Relaxed structures: P63/mmc Ti2AlC(0001) on Pmn21 Ag3PSe4(010)

14 cells of Ti2AlC(0001) on 2 of Ag3PSe4(010), with [5-4-10] along [100]; the film is strained by −1.3% and −2.5% in the plane and +1.1% along its normal. The learned potential PET-MAD placed the film on the substrate, for up to three pairs of terminations. DFT then relaxed up to 6 Å on each side of the interface, with the rest of the substrate held and the rest of the film rigid, and the same atoms of each slab alone.

The interface (48 Ag, 28 Al, 28 C, 16 P, 64 Se and 56 Ti atoms), relaxed in r2SCAN+rVV10:
240
Lattice="0 7.9721 0 -13.6347 0 0 0 0 53.76" pbc="T T F"
Se -9.807 1.784 6.796
Se -2.989 1.784 6.796
Se -9.803 6.195 6.795
Se -2.985 6.195 6.795
Se -12.723 7.962 7.785
Se -5.905 7.962 7.785
P -10.497 0.003 7.939
P -3.679 0.003 7.939
Ag -7.552 2.116 7.94
Ag -0.735 2.116 7.94
Ag -7.555 5.837 7.928
Ag -0.737 5.837 7.928
Ag -9.965 3.989 8.299
Ag -3.147 3.989 8.299
Se -12.836 3.983 8.828
Se -6.019 3.983 8.828
Se -9.579 0.003 9.998
Se -2.762 0.003 9.998
Ag -6.838 0 10.269
Ag -0.02 0 10.269
Se -9.247 3.985 10.832
P -7.016 3.987 10.809
Se -2.43 3.985 10.832
P -0.199 3.987 10.809
Ag -10.624 1.806 11.563
Ag -3.807 1.806 11.563
Ag -10.624 6.166 11.563
Ag -3.807 6.166 11.563
Se -13.167 2.17 11.891
Se -6.349 2.17 11.891
Se -13.167 5.802 11.891
Se -6.349 5.802 11.891
Se -9.758 1.816 14.1
Se -2.941 1.816 14.1
Se -9.758 6.157 14.1
Se -2.941 6.157 14.1
Ag -7.216 2.18 14.427
Ag -0.399 2.18 14.427
Ag -7.216 5.792 14.427
Ag -0.399 5.792 14.427
Se -12.659 0 15.176
P -10.439 0 15.219
Se -5.842 0 15.176
P -3.622 0 15.219
Ag -10.229 3.986 15.545
Ag -3.412 3.986 15.545
Se -12.914 3.986 15.919
Se -6.097 3.986 15.919
Se -9.505 0 17.237
Se -2.688 0 17.237
Ag -6.821 0 17.612
Ag -0.003 0 17.612
P -7.031 3.986 17.937
P -0.213 3.986 17.937
Se -9.251 3.986 17.981
Se -2.433 3.986 17.981
Ag -10.624 1.806 18.729
Ag -3.807 1.806 18.729
Ag -10.624 6.166 18.729
Ag -3.807 6.166 18.729
Se -13.167 2.17 19.057
Se -6.349 2.17 19.057
Se -13.167 5.802 19.057
Se -6.349 5.802 19.057
Se -9.758 1.816 21.265
Se -2.941 1.816 21.265
Se -9.758 6.157 21.265
Se -2.941 6.157 21.265
Ag -7.216 2.18 21.593
Ag -0.399 2.18 21.593
Ag -7.216 5.792 21.593
Ag -0.399 5.792 21.593
Se -12.659 0 22.342
Se -5.842 0 22.342
P -10.439 0 22.385
P -3.622 0 22.385
Ag -10.229 3.986 22.711
Ag -3.412 3.986 22.711
Se -12.914 3.986 23.085
Se -6.097 3.986 23.085
Se -9.505 0 24.403
Se -2.688 0 24.403
Ag -6.821 0 24.778
Ag -0.003 0 24.778
Se -9.251 3.986 25.146
P -7.031 3.986 25.103
Se -2.433 3.986 25.146
P -0.213 3.986 25.103
Ag -10.624 1.806 25.895
Ag -3.807 1.806 25.895
Ag -10.624 6.166 25.895
Ag -3.807 6.166 25.895
Se -13.167 2.17 26.223
Se -6.349 2.17 26.223
Se -13.167 5.802 26.223
Se -6.349 5.802 26.223
Se -9.758 1.816 28.431
Se -2.941 1.816 28.431
Se -9.758 6.157 28.431
Se -2.941 6.157 28.431
Ag -7.216 2.18 28.759
Ag -0.399 2.18 28.759
Ag -7.216 5.792 28.759
Ag -0.399 5.792 28.759
Ag -11.098 3.977 29.2
P -3.565 0.011 29.474
Se -12.686 7.933 29.571
P -10.499 7.949 29.562
Se -5.833 0.07 29.702
Se -13.273 4.062 30.588
Ag -2.321 4.377 30.634
Se -2.416 0.045 31.414
Ag -6.396 6.08 31.396
Ag -0.273 1.645 31.452
Se -4.791 3.97 31.487
Se -9.592 7.571 31.562
Ag -11.157 5.413 31.848
Ag -3.83 1.499 33.132
Ag -9.904 1.581 33.197
Ag -2.663 6.086 33.167
Se -7.111 1.776 33.613
Se -1.704 3.291 33.638
Se -8.031 5.092 33.609
Se -5.261 7.156 33.607
Se -12.856 1.089 33.744
P -10.969 3.777 33.742
P -4.8 3.957 33.743
Se -13.447 5.941 33.694
Ti -5.46 0.764 35.539
Ti -3.468 3.02 35.53
Ti -6.451 3.589 35.458
Ti -4.428 5.834 35.529
Ti -7.362 6.46 35.54
Ti -2.539 0.118 35.553
Ti -8.379 1.332 35.619
Ti -11.309 1.929 35.607
Ti -0.53 2.401 35.601
Ti -9.339 4.171 35.583
Ti -12.23 4.71 35.591
Ti -1.492 5.243 35.552
Ti -10.285 7.011 35.568
Ti -13.227 7.524 35.62
C -7.044 0.197 36.725
C -10.008 0.717 36.736
C -2.18 1.831 36.708
C -5.125 2.461 36.691
C -8.038 3.015 36.73
C -0.239 4.13 36.74
C -3.149 4.684 36.712
C -6.091 5.303 36.66
C -8.999 5.884 36.719
C -11.892 6.424 36.737
C -1.231 6.98 36.721
C -4.124 7.567 36.706
C -12.89 1.287 36.825
C -10.944 3.587 36.825
Ti -11.59 0.154 37.919
Ti -0.901 0.709 37.905
Ti -3.82 1.306 37.869
Ti -6.722 1.894 37.896
Ti -9.654 2.424 37.915
Ti -12.575 3.012 37.938
Ti -1.869 3.557 37.9
Ti -4.8 4.149 37.866
Ti -7.702 4.735 37.884
Ti -10.615 5.3 37.919
Ti -13.544 5.844 37.908
Ti -2.838 6.402 37.891
Ti -5.751 6.996 37.878
Ti -8.672 7.571 37.902
Al -2.519 0.155 40.178
Al -5.44 0.725 40.178
Al -8.362 1.294 40.178
Al -11.284 1.864 40.178
Al -0.571 2.433 40.178
Al -3.493 3.003 40.178
Al -6.414 3.572 40.178
Al -9.336 4.142 40.178
Al -12.258 4.711 40.178
Al -1.545 5.28 40.178
Al -4.466 5.85 40.178
Al -7.388 6.419 40.178
Al -10.31 6.989 40.178
Al -13.232 7.558 40.178
Ti -11.607 0.156 42.441
Ti -0.894 0.725 42.441
Ti -3.816 1.294 42.441
Ti -6.738 1.864 42.441
Ti -9.66 2.433 42.441
Ti -12.581 3.003 42.441
Ti -1.868 3.572 42.441
Ti -4.79 4.142 42.441
Ti -7.712 4.711 42.441
Ti -10.633 5.28 42.441
Ti -13.555 5.85 42.441
Ti -2.842 6.419 42.441
Ti -5.764 6.989 42.441
Ti -8.686 7.558 42.441
C -7.061 0.156 43.603
C -9.983 0.726 43.603
C -12.905 1.295 43.603
C -2.192 1.865 43.603
C -5.113 2.434 43.603
C -8.035 3.004 43.603
C -10.957 3.573 43.603
C -0.244 4.143 43.603
C -3.166 4.712 43.603
C -6.087 5.281 43.603
C -9.009 5.851 43.603
C -11.931 6.42 43.603
C -1.218 6.99 43.603
C -4.14 7.559 43.603
Ti -2.515 0.158 44.78
Ti -5.437 0.727 44.78
Ti -8.359 1.297 44.78
Ti -11.28 1.866 44.78
Ti -0.567 2.436 44.78
Ti -3.489 3.005 44.78
Ti -6.411 3.575 44.78
Ti -9.333 4.144 44.78
Ti -12.254 4.713 44.78
Ti -1.541 5.283 44.78
Ti -4.463 5.852 44.78
Ti -7.385 6.422 44.78
Ti -10.306 6.991 44.78
Ti -13.228 7.561 44.78
Al -11.606 0.163 47.031
Al -0.893 0.732 47.031
Al -3.815 1.302 47.031
Al -6.737 1.871 47.031
Al -9.659 2.441 47.031
Al -12.58 3.01 47.031
Al -1.867 3.579 47.031
Al -4.789 4.149 47.031
Al -7.711 4.718 47.031
Al -10.632 5.288 47.031
Al -13.554 5.857 47.031
Al -2.841 6.427 47.031
Al -5.763 6.996 47.031
Al -8.685 7.566 47.031

The strained slab of P63/mmc Ti2AlC(0001) alone (28 Al, 28 C and 56 Ti atoms), relaxed in r2SCAN+rVV10:
112
Lattice="0 7.9721 0 -13.6347 0 0 0 0 25.6" pbc="T T F"
Ti -2.507 0.157 7.061
Ti -5.429 0.726 7.061
Ti -8.351 1.296 7.061
Ti -11.272 1.865 7.061
Ti -0.559 2.434 7.061
Ti -3.481 3.004 7.061
Ti -6.403 3.573 7.061
Ti -9.325 4.143 7.061
Ti -12.246 4.712 7.061
Ti -1.533 5.282 7.061
Ti -4.455 5.851 7.061
Ti -7.377 6.421 7.061
Ti -10.299 6.99 7.061
Ti -13.22 7.559 7.061
C -7.054 0.157 8.208
C -9.976 0.726 8.208
C -12.897 1.296 8.208
C -2.184 1.865 8.208
C -5.106 2.435 8.208
C -8.028 3.004 8.208
C -10.949 3.574 8.208
C -0.236 4.143 8.208
C -3.158 4.712 8.208
C -6.08 5.282 8.208
C -9.002 5.851 8.208
C -11.923 6.421 8.208
C -1.21 6.99 8.208
C -4.132 7.559 8.208
Ti -11.601 0.156 9.39
Ti -0.888 0.726 9.39
Ti -3.809 1.295 9.39
Ti -6.731 1.864 9.39
Ti -9.653 2.434 9.39
Ti -12.575 3.003 9.39
Ti -1.861 3.573 9.39
Ti -4.783 4.142 9.39
Ti -7.705 4.712 9.39
Ti -10.627 5.281 9.39
Ti -13.548 5.851 9.39
Ti -2.835 6.42 9.39
Ti -5.757 6.989 9.39
Ti -8.679 7.559 9.39
Al -2.517 0.154 11.678
Al -5.439 0.724 11.678
Al -8.361 1.293 11.678
Al -11.282 1.863 11.678
Al -0.569 2.432 11.678
Al -3.491 3.002 11.678
Al -6.413 3.571 11.678
Al -9.335 4.141 11.678
Al -12.256 4.71 11.678
Al -1.543 5.279 11.678
Al -4.465 5.849 11.678
Al -7.387 6.418 11.678
Al -10.308 6.988 11.678
Al -13.23 7.557 11.678
Ti -11.606 0.154 13.941
Ti -0.893 0.724 13.941
Ti -3.815 1.293 13.941
Ti -6.736 1.863 13.941
Ti -9.658 2.432 13.941
Ti -12.58 3.002 13.941
Ti -1.867 3.571 13.941
Ti -4.789 4.141 13.941
Ti -7.71 4.71 13.941
Ti -10.632 5.279 13.941
Ti -13.554 5.849 13.941
Ti -2.841 6.418 13.941
Ti -5.762 6.988 13.941
Ti -8.684 7.557 13.941
C -7.06 0.155 15.104
C -9.981 0.725 15.104
C -12.903 1.294 15.104
C -2.19 1.864 15.104
C -5.112 2.433 15.104
C -8.034 3.002 15.104
C -10.955 3.572 15.104
C -0.242 4.141 15.104
C -3.164 4.711 15.104
C -6.086 5.28 15.104
C -9.008 5.85 15.104
C -11.929 6.419 15.104
C -1.216 6.989 15.104
C -4.138 7.558 15.104
Ti -2.514 0.157 16.28
Ti -5.435 0.726 16.28
Ti -8.357 1.296 16.28
Ti -11.279 1.865 16.28
Ti -0.566 2.435 16.28
Ti -3.488 3.004 16.28
Ti -6.409 3.574 16.28
Ti -9.331 4.143 16.28
Ti -12.253 4.712 16.28
Ti -1.54 5.282 16.28
Ti -4.462 5.851 16.28
Ti -7.383 6.421 16.28
Ti -10.305 6.99 16.28
Ti -13.227 7.559 16.28
Al -11.605 0.162 18.532
Al -0.892 0.731 18.532
Al -3.814 1.301 18.532
Al -6.735 1.87 18.532
Al -9.657 2.439 18.532
Al -12.579 3.009 18.532
Al -1.866 3.578 18.532
Al -4.788 4.148 18.532
Al -7.709 4.717 18.532
Al -10.631 5.287 18.532
Al -13.553 5.856 18.532
Al -2.84 6.426 18.532
Al -5.761 6.995 18.532
Al -8.683 7.564 18.532
